Relaxed structures from a DFT study of NO adsorbed on hydroxylated monoclinic ZrO2(-111), with 4.5 bridging OH per nm²

They can include metastable forms and reference structures, such as a clean host or a free molecule. Learned potentials proposed many of the starting structures, and made any amorphous part.

A slab (H12NO79Zr36, net moment 1 μB), relaxed in r2SCAN+rVV10 with the first 45 atoms held:
128
Lattice="11.9703 0 0 -4.9808 11.1149 0 0 0 27" pbc="T T F"
H 0.136 2.003 5.001
H 6.455 5.707 5.001
H 0.808 9.414 5
H 7.439 2.711 5.131
H 1.79 6.416 5.131
H -3.862 10.115 5.135
O -0.314 2.757 5.399
O 6.005 6.461 5.4
O 0.357 10.167 5.4
O 7.946 3.331 5.665
O 2.297 7.037 5.664
O -3.355 10.739 5.665
O 10.665 0.424 6.316
O 5.014 4.129 6.315
O -0.636 7.834 6.316
O 4.149 0.677 6.63
O 8.146 0.699 6.563
Zr 9.684 2.355 6.648
O -1.501 4.382 6.631
O 2.496 4.404 6.561
Zr 4.033 6.059 6.648
O -3.155 8.109 6.562
O 4.819 8.087 6.63
Zr -1.617 9.764 6.647
Zr 3.741 2.632 7.046
Zr -1.91 6.337 7.046
Zr 4.411 10.042 7.046
Zr 6.226 0.108 7.101
Zr 0.575 3.813 7.1
Zr 6.894 7.518 7.101
O 1.75 2.014 7.175
O 8.07 5.719 7.178
O 2.42 9.424 7.178
Zr 0.501 0.4 7.405
Zr 6.821 4.106 7.405
Zr 1.17 7.811 7.405
O 5.89 2.14 7.743
O 0.24 5.845 7.743
O 6.559 9.55 7.743
O -0.659 2.231 8.026
O 5.661 5.936 8.027
O 0.011 9.641 8.027
O 8.57 3.07 8.241
O 2.919 6.775 8.241
O -2.731 10.48 8.24
O 3.797 3.011 8.989
O -1.853 6.718 8.987
O 4.466 10.424 8.99
O 6.688 0.196 9.321
O 1.036 3.899 9.317
O 7.353 7.607 9.317
O 0.242 0.316 9.546
O 6.561 4.019 9.546
O 0.911 7.725 9.546
Zr 5.563 2.03 9.845
Zr -0.088 5.735 9.843
Zr 6.228 9.443 9.849
O 4.247 0.464 10.01
O -1.404 4.169 10.009
O 4.914 7.873 10.011
Zr -0.283 2.34 10.17
Zr 6.036 6.046 10.169
Zr 0.388 9.751 10.171
Zr 8.619 3.559 10.26
Zr 2.968 7.261 10.263
Zr -2.681 10.966 10.26
O 9.742 1.728 10.421
O 4.091 5.429 10.419
O -1.558 9.136 10.419
Zr 8.43 0.157 10.593
Zr 2.775 3.863 10.586
Zr -2.877 7.57 10.582
O 1.778 1.874 10.885
O 8.093 5.583 10.879
O 2.447 9.284 10.887
O 7.304 1.995 11.116
O 1.651 5.697 11.112
O -3.997 9.406 11.11
O 4.54 2.88 11.442
O -1.113 6.583 11.438
O 5.21 10.288 11.45
O -0.217 2.844 12.195
O 6.091 6.538 12.196
O 0.444 10.245 12.197
O 8.991 3.676 12.391
O 3.344 7.362 12.396
O -2.303 11.074 12.394
O 8.091 0.045 12.699
O 2.445 3.752 12.691
O -3.207 7.459 12.685
Zr 1.528 1.777 13.021
Zr 7.843 5.49 13.021
Zr 2.196 9.188 13.025
O 0.27 0.178 13.253
Zr 7.764 2.088 13.321
O 6.589 3.883 13.262
Zr 2.115 5.788 13.328
O 0.939 7.584 13.256
Zr -3.535 9.493 13.322
Zr 4.599 3.259 13.381
Zr -1.05 6.966 13.375
Zr 5.269 10.671 13.401
O 9.839 1.534 13.746
Zr -1.355 3.556 13.774
O 4.188 5.218 13.797
Zr 4.969 7.244 13.788
O -1.458 8.924 13.783
Zr -0.681 10.95 13.788
O 5.841 1.492 13.868
O 0.19 5.194 13.864
O 6.518 8.895 13.863
O 3.32 1.763 14.12
O -2.331 5.474 14.118
O 3.993 9.164 14.118
O 0.367 2.553 14.776
O 6.711 6.268 14.765
O 1.06 9.97 14.765
O 8.667 3.13 15.03
O 2.997 6.839 15.032
O -2.642 10.535 15.027
H 0.877 3.151 15.333
H 7.222 6.899 15.283
H 1.569 10.597 15.29
H 1.871 0.152 15.446
H 8.216 3.879 15.437
H 2.543 7.591 15.43
O 10.716 0.119 15.955
N 11.697 0.5 16.422

A slab (H12NO79Zr36, net moment 1 μB), relaxed in r2SCAN+rVV10 with the first 45 atoms held:
128
Lattice="11.9703 0 0 -4.9808 11.1149 0 0 0 27" pbc="T T F"
H 0.136 2.003 5.001
H 6.455 5.707 5.001
H 0.808 9.414 5
H 7.439 2.711 5.131
H 1.79 6.416 5.131
H -3.862 10.115 5.135
O -0.314 2.757 5.399
O 6.005 6.461 5.4
O 0.357 10.167 5.4
O 7.946 3.331 5.665
O 2.297 7.037 5.664
O -3.355 10.739 5.665
O 10.665 0.424 6.316
O 5.014 4.129 6.315
O -0.636 7.834 6.316
O 4.149 0.677 6.63
O 8.146 0.699 6.563
Zr 9.684 2.355 6.648
O -1.501 4.382 6.631
O 2.496 4.404 6.561
Zr 4.033 6.059 6.648
O -3.155 8.109 6.562
O 4.819 8.087 6.63
Zr -1.617 9.764 6.647
Zr 3.741 2.632 7.046
Zr -1.91 6.337 7.046
Zr 4.411 10.042 7.046
Zr 6.226 0.108 7.101
Zr 0.575 3.813 7.1
Zr 6.894 7.518 7.101
O 1.75 2.014 7.175
O 8.07 5.719 7.178
O 2.42 9.424 7.178
Zr 0.501 0.4 7.405
Zr 6.821 4.106 7.405
Zr 1.17 7.811 7.405
O 5.89 2.14 7.743
O 0.24 5.845 7.743
O 6.559 9.55 7.743
O -0.659 2.231 8.026
O 5.661 5.936 8.027
O 0.011 9.641 8.027
O 8.57 3.07 8.241
O 2.919 6.775 8.241
O -2.731 10.48 8.24
O 3.798 3.012 8.988
O -1.853 6.72 8.987
O 4.465 10.426 8.989
O 6.689 0.197 9.322
O 1.035 3.9 9.315
O 7.353 7.606 9.319
O 0.242 0.317 9.545
O 6.562 4.019 9.546
O 0.912 7.726 9.546
Zr 5.565 2.029 9.845
Zr -0.089 5.735 9.843
Zr 6.226 9.444 9.851
O 4.247 0.464 10.009
O -1.405 4.17 10.007
O 4.913 7.872 10.01
Zr -0.282 2.34 10.168
Zr 6.036 6.046 10.168
Zr 0.388 9.753 10.17
Zr 8.62 3.557 10.261
Zr 2.968 7.261 10.262
Zr -2.681 10.967 10.26
O 9.744 1.728 10.423
O 4.091 5.429 10.418
O -1.557 9.137 10.42
Zr 8.434 0.156 10.597
Zr 2.774 3.863 10.584
Zr -2.877 7.571 10.582
O 1.778 1.875 10.883
O 8.095 5.582 10.882
O 2.446 9.286 10.89
O 7.305 1.994 11.119
O 1.649 5.697 11.11
O -3.997 9.407 11.11
O 4.541 2.879 11.441
O -1.113 6.585 11.44
O 5.208 10.285 11.447
O -0.218 2.851 12.19
O 6.093 6.539 12.195
O 0.443 10.25 12.198
O 8.996 3.671 12.395
O 3.34 7.355 12.393
O -2.302 11.074 12.394
O 8.101 0.051 12.709
O 2.446 3.754 12.69
O -3.205 7.463 12.686
Zr 1.526 1.779 13.02
Zr 7.845 5.491 13.021
Zr 2.194 9.188 13.024
O 0.267 0.18 13.242
Zr 7.764 2.093 13.328
O 6.59 3.885 13.259
Zr 2.115 5.788 13.324
O 0.936 7.588 13.255
Zr -3.54 9.498 13.322
Zr 4.601 3.259 13.378
Zr -1.053 6.974 13.376
Zr 5.266 10.666 13.412
O 9.855 1.538 13.771
Zr -1.342 3.566 13.774
O 4.189 5.218 13.797
Zr 4.967 7.238 13.785
O -1.465 8.931 13.798
Zr -0.683 10.952 13.788
O 5.845 1.497 13.871
O 0.188 5.202 13.864
O 6.516 8.894 13.865
O 3.323 1.763 14.117
O -2.329 5.479 14.118
O 3.988 9.149 14.108
O 0.386 2.571 14.761
O 6.712 6.268 14.765
O 1.06 9.974 14.765
O 8.664 3.137 15.034
O 2.99 6.832 15.032
O -2.665 10.552 15.03
H 0.9 3.188 15.293
H 7.222 6.903 15.28
H 1.572 10.602 15.286
H 1.862 0.186 15.431
H 8.211 3.885 15.441
H 2.536 7.585 15.427
N 10.474 0.114 15.853
O 11.293 0.495 16.556

A slab (H12NO79Zr36, net moment 1 μB), relaxed in r2SCAN+rVV10 with the first 45 atoms held:
128
Lattice="11.9703 0 0 -4.9808 11.1149 0 0 0 27" pbc="T T F"
H 0.136 2.003 5.001
H 6.455 5.707 5.001
H 0.808 9.414 5
H 7.439 2.711 5.131
H 1.79 6.416 5.131
H -3.862 10.115 5.135
O -0.314 2.757 5.399
O 6.005 6.461 5.4
O 0.357 10.167 5.4
O 7.946 3.331 5.665
O 2.297 7.037 5.664
O -3.355 10.739 5.665
O 10.665 0.424 6.316
O 5.014 4.129 6.315
O -0.636 7.834 6.316
O 4.149 0.677 6.63
O 8.146 0.699 6.563
Zr 9.684 2.355 6.648
O -1.501 4.382 6.631
O 2.496 4.404 6.561
Zr 4.033 6.059 6.648
O -3.155 8.109 6.562
O 4.819 8.087 6.63
Zr -1.617 9.764 6.647
Zr 3.741 2.632 7.046
Zr -1.91 6.337 7.046
Zr 4.411 10.042 7.046
Zr 6.226 0.108 7.101
Zr 0.575 3.813 7.1
Zr 6.894 7.518 7.101
O 1.75 2.014 7.175
O 8.07 5.719 7.178
O 2.42 9.424 7.178
Zr 0.501 0.4 7.405
Zr 6.821 4.106 7.405
Zr 1.17 7.811 7.405
O 5.89 2.14 7.743
O 0.24 5.845 7.743
O 6.559 9.55 7.743
O -0.659 2.231 8.026
O 5.661 5.936 8.027
O 0.011 9.641 8.027
O 8.57 3.07 8.241
O 2.919 6.775 8.241
O -2.731 10.48 8.24
O 3.797 3.012 8.988
O -1.854 6.717 8.988
O 4.467 10.423 8.989
O 6.687 0.197 9.319
O 1.035 3.901 9.316
O 7.354 7.606 9.318
O 0.241 0.315 9.545
O 6.562 4.019 9.547
O 0.911 7.724 9.546
Zr 5.563 2.03 9.845
Zr -0.089 5.735 9.844
Zr 6.23 9.441 9.845
O 4.247 0.464 10.011
O -1.406 4.169 10.012
O 4.916 7.873 10.014
Zr -0.282 2.34 10.166
Zr 6.036 6.045 10.171
Zr 0.387 9.75 10.17
Zr 8.618 3.556 10.265
Zr 2.968 7.261 10.262
Zr -2.681 10.966 10.261
O 9.743 1.727 10.42
O 4.09 5.431 10.417
O -1.56 9.135 10.418
Zr 8.426 0.159 10.589
Zr 2.774 3.865 10.585
Zr -2.877 7.569 10.586
O 1.78 1.874 10.881
O 8.094 5.58 10.887
O 2.448 9.284 10.885
O 7.302 1.993 11.12
O 1.65 5.699 11.112
O -3.999 9.404 11.111
O 4.545 2.888 11.44
O -1.111 6.586 11.442
O 5.209 10.29 11.444
O -0.212 2.852 12.185
O 6.09 6.533 12.199
O 0.44 10.239 12.192
O 8.984 3.665 12.403
O 3.342 7.361 12.395
O -2.304 11.072 12.393
O 8.094 0.045 12.695
O 2.447 3.754 12.688
O -3.207 7.459 12.69
Zr 1.53 1.78 13.021
Zr 7.843 5.485 13.028
Zr 2.193 9.189 13.024
O 0.27 0.179 13.251
Zr 7.767 2.073 13.338
O 6.596 3.876 13.298
Zr 2.119 5.79 13.327
O 0.938 7.588 13.268
Zr -3.536 9.496 13.327
Zr 4.601 3.257 13.38
Zr -1.051 6.967 13.38
Zr 5.271 10.672 13.382
O 9.855 1.533 13.743
O 5.829 1.484 13.844
Zr -1.336 3.551 13.769
O 4.189 5.22 13.797
Zr 4.967 7.245 13.791
O -1.463 8.925 13.797
Zr -0.683 10.951 13.785
O 0.193 5.197 13.863
O 6.514 8.905 13.868
O 3.319 1.766 14.12
O -2.327 5.468 14.117
O 3.994 9.168 14.111
O 0.388 2.56 14.76
O 6.712 6.277 14.768
O 1.065 9.99 14.761
O 3.004 6.843 15.033
O -2.653 10.55 15.028
O 8.691 3.13 15.057
H 1.57 10.687 15.198
H 0.899 3.178 15.293
H 7.219 6.912 15.285
H 1.875 0.187 15.428
H 2.551 7.596 15.431
H 8.228 3.861 15.482
N 8.216 0.871 16.08
O 9.226 0.402 16.358

A slab (H12NO79Zr36, net moment 1 μB), relaxed in r2SCAN+rVV10 with the first 45 atoms held:
128
Lattice="11.9703 0 0 -4.9808 11.1149 0 0 0 27" pbc="T T F"
H 0.14 2 5
H 6.46 5.71 5
H 0.81 9.41 5
H 7.44 2.71 5.13
H 1.79 6.42 5.13
H -3.86 10.12 5.14
O -0.31 2.76 5.4
O 6 6.46 5.4
O 0.36 10.17 5.4
O 7.95 3.33 5.66
O 2.3 7.04 5.66
O -3.36 10.74 5.66
O 10.66 0.42 6.32
O 5.01 4.13 6.32
O -0.64 7.83 6.32
O 4.15 0.68 6.63
O 8.15 0.7 6.56
Zr 9.68 2.36 6.65
O -1.5 4.38 6.63
O 2.5 4.4 6.56
Zr 4.03 6.06 6.65
O -3.16 8.11 6.56
O 4.82 8.09 6.63
Zr -1.62 9.76 6.65
Zr 3.74 2.63 7.05
Zr -1.91 6.34 7.05
Zr 4.41 10.04 7.05
Zr 6.23 0.11 7.1
Zr 0.57 3.81 7.1
Zr 6.89 7.52 7.1
O 1.75 2.01 7.18
O 8.07 5.72 7.18
O 2.42 9.42 7.18
Zr 0.5 0.4 7.4
Zr 6.82 4.11 7.4
Zr 1.17 7.81 7.4
O 5.89 2.14 7.74
O 0.24 5.84 7.74
O 6.56 9.55 7.74
O -0.66 2.23 8.03
O 5.66 5.94 8.03
O 0.01 9.64 8.03
O 8.57 3.07 8.24
O 2.92 6.78 8.24
O -2.73 10.48 8.24
O 3.799 3.015 8.991
O -1.853 6.724 8.99
O 4.469 10.421 8.992
O 6.688 0.196 9.315
O 1.034 3.901 9.32
O 7.36 7.608 9.322
O 0.243 0.313 9.545
O 6.564 4.022 9.543
O 0.912 7.725 9.543
Zr 5.563 2.031 9.842
Zr 6.236 9.44 9.845
Zr -0.092 5.739 9.851
O 4.246 0.465 10.007
O -1.406 4.168 10.009
O 4.917 7.875 10.01
Zr -0.283 2.34 10.168
Zr 6.039 6.049 10.171
Zr 0.388 9.75 10.168
Zr 8.619 3.557 10.262
Zr 2.97 7.263 10.261
Zr -2.68 10.969 10.261
O 9.741 1.725 10.419
O 4.093 5.433 10.42
O -1.557 9.139 10.425
Zr 8.425 0.159 10.585
Zr 2.774 3.867 10.583
Zr -2.866 7.567 10.598
O 1.776 1.877 10.883
O 8.097 5.582 10.89
O 2.447 9.285 10.884
O 7.3 1.993 11.11
O 1.654 5.703 11.111
O -3.995 9.405 11.12
O 4.54 2.881 11.441
O -1.111 6.58 11.447
O 5.212 10.29 11.442
O -0.227 2.835 12.195
O 6.094 6.546 12.198
O 0.453 10.262 12.191
O 8.991 3.651 12.392
O 3.348 7.37 12.395
O -2.304 11.082 12.395
O 8.097 0.049 12.69
O 2.446 3.758 12.687
O -3.199 7.462 12.71
Zr 1.526 1.787 13.022
Zr 7.845 5.483 13.025
Zr 2.196 9.19 13.021
O 0.937 7.59 13.244
O 0.271 0.181 13.261
Zr 7.766 2.084 13.325
O 6.587 3.884 13.256
Zr 2.111 5.794 13.324
Zr -3.536 9.504 13.329
Zr 4.599 3.27 13.377
Zr -1.054 6.961 13.412
Zr 5.271 10.67 13.38
O 9.84 1.513 13.797
Zr -1.352 3.534 13.785
O 4.187 5.227 13.799
Zr 4.969 7.247 13.789
O -1.445 8.95 13.768
Zr -0.672 10.977 13.774
O 5.84 1.498 13.865
O 0.197 5.19 13.866
O 6.516 8.908 13.873
O 3.323 1.775 14.118
O -2.331 5.444 14.108
O 3.993 9.174 14.118
O 0.393 2.564 14.766
O 6.712 6.27 14.765
O 1.058 9.982 14.762
O 8.641 3.128 15.033
O 2.987 6.848 15.031
O -2.635 10.546 15.035
H 0.902 3.2 15.279
H 7.224 6.898 15.286
H 1.572 10.6 15.292
H 1.894 0.179 15.443
H 8.187 3.881 15.428
H 2.534 7.599 15.432
N -0.859 7.535 15.85
O -0.064 7.927 16.575
